Relaxed surfaces of NiFe2O4 (Imma)

Miller indices refer to the conventional cell with roughly a = 5.9 Å, b = 5.9 Å, c = 8.3 Å. A slab's termination, or an adsorbate's site, needn't be the most stable one. Unless it was free, the lattice is the bulk crystal's, which may come from another functional.

A (110) slab (24 Fe, 12 Ni and 48 O atoms, net moment 24 μB), relaxed in r2SCAN:
84
Lattice="8.2641 0 0 0 8.3232 0 0 0 26.6248" pbc="T T F"
Fe 6.615 3.717 8.002
O 4.249 4.008 8.01
O 6.388 6.155 8.003
O 6.089 1.981 8.066
O 2.202 2.156 8.066
O 8.208 8.218 8.092
O 4.312 0.153 8.204
Fe 4.063 2.051 8.225
Ni 2.152 4.117 8.164
O 0.091 4.247 8.159
O 1.936 6.025 8.173
Fe 0.106 6.355 8.234
Ni 6.255 8.245 8.176
Fe 1.056 1.042 9.032
Fe 5.023 5.383 9.017
O 6.281 4.103 10.016
Fe 4.081 8.305 10.112
O 6.144 0.005 10.178
O 4.171 2.02 10.203
Ni 6.203 2.013 10.202
O 8.257 2.137 10.214
Fe 0.101 4.16 10.228
O 2.057 4.171 10.187
O 0.022 6.168 10.214
Ni 2.05 6.25 10.182
O 2.107 8.302 10.208
O 4.071 6.32 10.284
Fe 3.112 3.108 11.293
Fe 7.202 7.265 11.27
Fe 0.018 2.053 12.243
O 6.278 2.129 12.217
O 8.248 4.099 12.205
Ni 6.198 4.156 12.225
O 2.13 6.285 12.248
O 4.11 8.272 12.221
Ni 2.068 0.01 12.26
O 0.02 0.055 12.327
O 2.005 2.043 12.348
O 4.176 4.229 12.348
O 6.114 6.171 12.314
Fe 4.12 6.272 12.285
Fe 5.185 1.042 13.299
Fe 1.053 5.198 13.326
O 1.982 0.07 14.311
O 0.044 2.012 14.277
O 6.137 4.197 14.277
O 4.152 6.186 14.298
Fe 8.252 8.292 14.34
Ni 2.066 2.084 14.4
O 4.115 2.142 14.42
O 2.146 4.112 14.408
Fe 4.15 4.188 14.381
Ni 6.2 6.231 14.365
O 8.242 6.291 14.404
O 6.262 8.279 14.377
Fe 7.244 3.132 15.332
Fe 3.07 7.299 15.355
O 8.203 8.244 16.341
O 4.154 0.073 16.411
Fe 4.233 2.08 16.397
O 6.189 2.069 16.438
O 4.125 4.103 16.411
O 0.039 4.221 16.421
Ni 2.071 4.227 16.423
O 2.012 6.236 16.447
O 6.239 6.262 16.417
Ni 6.182 8.314 16.442
Fe 8.213 6.259 16.513
O 2.149 2.138 16.609
Fe 0.891 0.858 17.608
Fe 5.188 5.198 17.593
Fe 8.195 4.19 18.4
O 0.18 6.088 18.42
Ni 2.123 6.318 18.449
Fe 4.238 8.209 18.39
O 6.068 0.215 18.452
O 4.223 1.994 18.466
Ni 6.284 2.124 18.461
O 4.076 6.346 18.533
O 2.256 0.086 18.622
O 0.116 2.233 18.615
Fe 2.483 2.524 18.623
O 6.334 4.084 18.558
O 1.957 4.26 18.559

A (110) slab (12 Fe, 6 Ni and 24 O atoms, net moment 11.5 μB), relaxed in r2SCAN with the first 14 atoms held:
42
Lattice="5.8645 0 0 0.0418 5.8644 0 0 0 25.6408" pbc="T T F"
Fe 1.524 5.849 11.232
O 3.006 2.96 12.216
O 5.808 2.953 12.231
Ni 4.409 1.467 12.272
Fe 4.43 4.399 12.272
O 3.052 5.844 12.313
O 5.855 5.837 12.328
Fe 1.472 2.949 13.312
O 4.43 1.389 14.312
O 4.459 4.451 14.296
Fe 0.001 0.001 14.353
Ni 2.933 0.001 14.353
O 1.45 1.415 14.409
O 1.479 4.477 14.393
Fe 4.446 2.223 7.896
O 0.087 0.085 7.978
O 2.864 0.078 7.973
O 0.252 2.922 8.032
O 2.769 2.913 8.075
Ni 1.511 4.481 8.105
Fe 1.483 1.381 8.227
Fe 4.45 5.777 9.027
O 4.4 1.57 10.042
O 1.527 4.352 10.107
O 1.506 1.525 10.173
Ni 0.066 2.956 10.206
Fe 2.94 2.962 10.239
O 4.426 4.32 10.212
Fe 4.445 2.918 15.379
O 0.02 0.028 16.408
O 2.865 0.015 16.392
O 0.109 2.915 16.419
O 2.889 2.908 16.368
Ni 1.503 4.394 16.43
Fe 1.471 1.418 16.508
Fe 4.339 0.024 17.566
O 1.601 1.734 18.414
Ni 5.868 2.947 18.412
Fe 2.981 2.978 18.388
O 1.602 4.139 18.434
O 4.328 1.676 18.487
O 4.347 4.232 18.473

A (001) slab (12 Fe, 6 Ni and 24 O atoms, net moment 11.8 μB), relaxed in r2SCAN with the first 14 atoms held:
42
Lattice="5.8845 0 0 0 5.8863 0 0 0 25.4979" pbc="T T F"
Fe 2.942 1.472 11.202
O 0 3 12.144
O 0 5.829 12.144
Ni 1.471 4.415 12.213
Ni 4.413 4.415 12.213
O 2.942 3 12.282
O 2.942 5.829 12.282
Fe 0 1.472 13.223
Fe 2.942 0 14.279
O 1.551 1.472 14.296
O 4.334 1.472 14.296
Fe 2.942 2.943 14.279
O 1.551 4.415 14.262
O 4.334 4.415 14.262
Fe 0.842 4.415 7.828
O 2.879 0.076 7.953
O 2.879 2.868 7.953
O 5.882 0.151 8.116
Ni 4.315 1.472 8.091
O 5.882 2.792 8.116
Ni 1.51 1.472 8.163
Fe 3.081 4.415 8.965
O 1.395 4.415 10.026
O 4.47 1.472 10.114
Fe 5.872 0.017 10.163
O 1.384 1.472 10.169
Fe 5.872 2.926 10.163
O 4.536 4.415 10.172
Fe 5.883 4.404 15.287
O 2.941 0.039 16.284
O 5.884 0.058 16.302
O 2.941 2.911 16.319
O 5.884 2.864 16.329
Ni 1.489 1.456 16.353
Ni 4.394 1.456 16.353
Fe 2.941 4.45 17.455
Fe 5.883 2.953 18.249
Fe 5.883 0.015 18.273
O 1.219 1.356 18.377
O 4.662 1.356 18.376
O 1.278 4.463 18.38
O 4.604 4.463 18.38

A (121) slab (20 Fe, 10 Ni and 40 O atoms, net moment 19.8 μB), relaxed in r2SCAN with the first 23 atoms held:
70
Lattice="5.8645 0 0 2.8705 9.7305 0 0 0 26.0927" pbc="T T F"
O 1.533 1.361 10.899
O 4.336 1.374 10.911
O 5.795 6.262 10.9
Ni 2.932 0 11.498
O 2.94 3.469 12.097
O 4.399 8.356 12.086
O 7.202 8.369 12.097
O 5.824 3.487 12.195
Fe 2.917 5.324 12.432
Ni 1.456 2.215 12.752
Fe 4.388 2.215 12.752
Fe 5.824 7.08 12.752
Fe 2.865 8.836 13.073
O 2.953 0.942 13.31
O 5.837 0.961 13.408
O 4.445 5.791 13.407
O 7.248 5.804 13.419
Ni 5.845 4.43 14.006
O 1.379 3.068 14.606
O 4.441 3.055 14.594
O 5.852 7.899 14.605
O 2.872 7.917 14.703
Fe 2.959 0.023 14.94
O 4.289 8.996 7.089
O 7.232 9.187 7.145
O 5.914 4.255 7.207
O 2.795 4.117 7.301
Fe 5.872 6.043 7.668
Fe 2.781 8.255 7.698
Fe 1.4 3.129 7.829
Ni 4.393 3.083 7.819
Fe 5.71 9.644 7.967
O 2.79 1.847 8.343
O 5.926 1.936 8.319
O 7.449 6.68 8.334
O 4.309 6.604 8.419
Ni 2.897 5.295 8.991
O 4.283 3.931 9.63
O 2.892 8.807 9.623
O 1.491 3.96 9.656
O 5.771 8.783 9.695
Fe 5.877 0.931 9.9
Fe 2.907 2.621 10.241
Fe 4.342 7.529 10.195
Ni 7.288 7.532 10.232
Fe 5.806 4.418 10.597
O 2.912 6.251 10.805
Fe 7.297 6.654 15.247
Fe 5.858 1.817 15.277
Ni 4.371 6.642 15.259
Fe 2.905 3.511 15.557
O 5.879 5.376 15.839
O 1.413 0.505 15.877
O 4.476 0.529 15.899
O 2.903 5.363 15.893
Ni 2.88 8.876 16.528
O 7.411 7.459 17.133
O 2.892 2.582 17.238
O 5.91 2.638 17.186
O 4.266 7.51 17.16
Fe 5.911 4.505 17.516
Fe 1.449 1.15 17.73
Ni 4.393 1.318 17.741
Fe 2.967 6.172 17.683
Fe 5.856 8.233 17.814
O 5.847 0.191 18.284
O 4.356 4.993 18.438
O 2.921 0.213 18.452
O 1.593 4.988 18.465
Ni 2.988 3.763 18.646

A (103) slab (20 Fe, 10 Ni and 40 O atoms, net moment 21.8 μB), relaxed in r2SCAN with the first 23 atoms held:
70
Lattice="5.8863 0 0 -2.9431 9.746 0 0 0 26.0531" pbc="T T F"
O 4.415 3.918 10.857
O 0.057 8.841 10.937
O 2.886 8.841 10.937
Ni 4.415 0.456 11.499
O -0.057 1.818 12.06
O 3 1.818 12.06
O 1.472 6.741 12.141
O -1.472 6.727 12.172
Fe 1.472 4.882 12.454
Ni 4.415 3.121 12.746
Fe 0 7.994 12.746
Fe 2.943 7.994 12.746
Fe 1.472 1.36 13.038
O 1.472 9.262 13.32
O -0.057 4.424 13.432
O 3 4.424 13.432
O -1.472 9.247 13.351
Ni -1.472 5.786 13.993
O 4.415 2.325 14.635
O -0.057 7.147 14.555
O 3 7.147 14.555
O 1.472 2.31 14.666
Fe 4.415 0.465 14.949
O -1.472 5.865 7.201
O 0.033 0.942 7.266
O 2.91 0.942 7.266
O 1.472 6.007 7.267
Fe 4.415 4.106 7.659
Ni 1.472 1.976 7.807
Fe -0.011 7.035 7.88
Fe 2.954 7.035 7.88
Fe 4.415 0.508 7.971
O 1.472 8.399 8.3
O 0.091 3.485 8.399
O 2.853 3.485 8.399
O -1.472 8.231 8.372
Ni 1.472 4.86 8.973
O 0.07 6.204 9.636
O 2.874 6.204 9.636
O 1.472 1.395 9.7
O 4.415 1.416 9.677
Fe -1.472 9.261 9.906
Fe -0.001 2.649 10.247
Fe 2.944 2.649 10.247
Ni 1.472 7.565 10.242
Fe -1.472 5.763 10.588
O 1.472 3.926 10.823
Fe -0.004 3.58 15.245
Fe 2.947 3.58 15.245
Ni -1.472 8.405 15.25
Fe 1.472 6.689 15.531
O 4.415 4.835 15.838
O 1.472 4.837 15.855
O -2.877 9.723 15.877
O -0.067 9.723 15.877
Ni 1.472 1.355 16.497
O 0.094 2.714 17.065
O 2.849 2.714 17.065
O 1.472 7.622 17.225
O -1.472 7.592 17.265
Fe -1.472 5.698 17.552
Ni 1.472 4.01 17.713
Fe -0.023 8.997 17.653
Fe 2.966 8.997 17.653
Fe 4.415 1.994 17.768
O 1.472 0.287 18.28
O 4.415 0.24 18.388
O 0.068 5.237 18.458
O 2.875 5.237 18.458
Ni 1.472 6.396 18.648

A (103) slab (40 Fe, 20 Ni and 80 O atoms, net moment 40 μB), relaxed in r2SCAN:
140
Lattice="10.1807 0 0 3.4033 11.2699 0 0 0 26.6143" pbc="T T F"
Ni 9.454 1.739 7.395
O 0.035 0.097 7.608
O 10.992 2.7 7.615
O 2.564 4.947 7.596
O 3.632 8.532 7.598
O 5.805 2.9 7.797
O 7.534 8.451 7.816
O 8.582 11.213 7.781
O 6.916 5.634 7.864
Fe 4.009 3.568 8.081
Fe 5.685 8.883 8.081
Ni 1.613 1.041 8.337
Ni 3.556 6.623 8.326
Fe 6.477 1.127 8.383
Fe 7.374 3.932 8.429
Fe 11.165 4.346 8.434
Fe 8.359 6.749 8.445
Fe 9.151 9.488 8.407
Fe 12.832 9.905 8.419
O 10.969 10.461 8.727
O 8.235 2.113 8.757
O 9.332 4.924 8.757
O 10 7.754 8.811
O 3.26 2.045 8.937
O 5.837 10.569 8.937
O 4.402 4.953 9.242
O 5.178 7.538 9.238
Ni 4.154 0.266 9.518
Ni 6.03 5.878 9.746
O 2.592 6.902 10.109
O 5.876 1.23 10.193
O 0.85 1.277 10.19
O 1.744 4.087 10.214
O 3.427 9.719 10.208
O 8.473 9.813 10.19
O 6.87 4.108 10.271
O 7.702 6.859 10.269
Fe 9.239 1.82 10.448
Fe 10.967 7.451 10.393
Ni 10.194 10.747 10.732
Fe 2.492 2.324 10.796
Ni 8.575 5.107 10.782
Fe 5.031 10.767 10.792
Fe 3.349 5.143 10.858
Fe 4.189 7.958 10.855
Fe 5.894 2.811 11.199
Fe 7.602 8.486 11.179
O 3.28 0.541 11.353
O 8.394 0.491 11.447
O 5.832 9.032 11.446
O 10.987 9.023 11.445
O 4.121 3.333 11.451
O 9.314 3.371 11.478
O 10.161 6.125 11.475
O 4.991 6.183 11.499
Ni 11.023 4.346 12.024
Ni 12.701 10.01 12.003
O 1.721 2.596 12.624
O 2.526 5.306 12.629
O 3.398 8.277 12.62
O 4.227 10.976 12.615
O 7.743 5.341 12.701
O 9.417 10.998 12.679
O 6.846 2.536 12.789
O 8.536 8.191 12.775
Fe 4.222 0.263 12.982
Fe 5.967 5.885 13.052
Fe 7.63 0.77 13.307
Ni 3.392 3.558 13.312
Fe 8.487 3.584 13.336
Fe 9.331 6.405 13.307
Fe 10.176 9.227 13.279
Ni 5.09 9.252 13.302
Fe 0.857 1.278 13.632
Fe 2.515 6.925 13.562
O 10.126 4.62 13.839
O 11.817 10.274 13.826
O 9.245 1.812 13.935
O 10.92 7.47 13.914
O 4.256 1.835 13.999
O 5.084 4.533 13.994
O 5.956 7.504 13.985
O 6.761 10.215 13.99
Ni 5.962 2.8 14.611
Ni 7.64 8.465 14.59
O 3.491 6.628 15.116
O 8.502 6.685 15.139
O 9.349 9.439 15.137
O 6.866 1.049 15.167
O 2.65 3.779 15.168
O 7.676 3.787 15.169
O 4.361 9.478 15.163
O 1.799 0.999 15.261
Fe 11.061 4.325 15.436
Fe 12.768 9.999 15.415
Fe 3.451 2.043 15.823
Fe 4.294 4.853 15.759
Fe 5.134 7.668 15.757
Ni 10.088 7.703 15.833
Fe 5.99 10.487 15.819
Ni 8.469 2.064 15.882
Fe 7.696 5.36 16.222
Fe 9.424 10.99 16.166
O 10.961 5.951 16.345
O 11.793 8.702 16.343
O 4.228 0.263 16.424
O 9.384 0.311 16.421
O 10.19 2.997 16.425
O 5.055 3.092 16.407
O 6.738 8.723 16.4
O 5.89 5.909 16.505
Ni 2.452 6.933 16.868
Ni 0.925 1.275 17.096
O 3.304 5.273 17.376
O 4.08 7.858 17.373
O 2.645 2.241 17.677
O 5.222 10.765 17.678
O 8.663 5.057 17.803
O 7.694 2.35 17.887
O 9.331 7.886 17.858
O 10.428 10.698 17.858
Fe 8.782 0.413 18.231
Fe 5.831 2.906 18.195
Fe 9.512 3.323 18.208
Fe 10.304 6.062 18.17
Fe 7.498 8.465 18.181
Fe 11.289 8.878 18.186
Ni 3.466 0.5 18.277
Ni 4.926 6.187 18.289
Fe 2.797 3.928 18.533
Fe 4.474 9.243 18.533
O 10.081 1.597 18.834
O 11.129 4.36 18.798
O 11.747 7.176 18.751
O 12.858 9.911 18.817
O 5.044 1.444 19.006
O 4.85 4.279 19.016
O 5.918 7.863 19.019
O 7.67 10.11 18.999
Ni 9.209 11.072 19.219
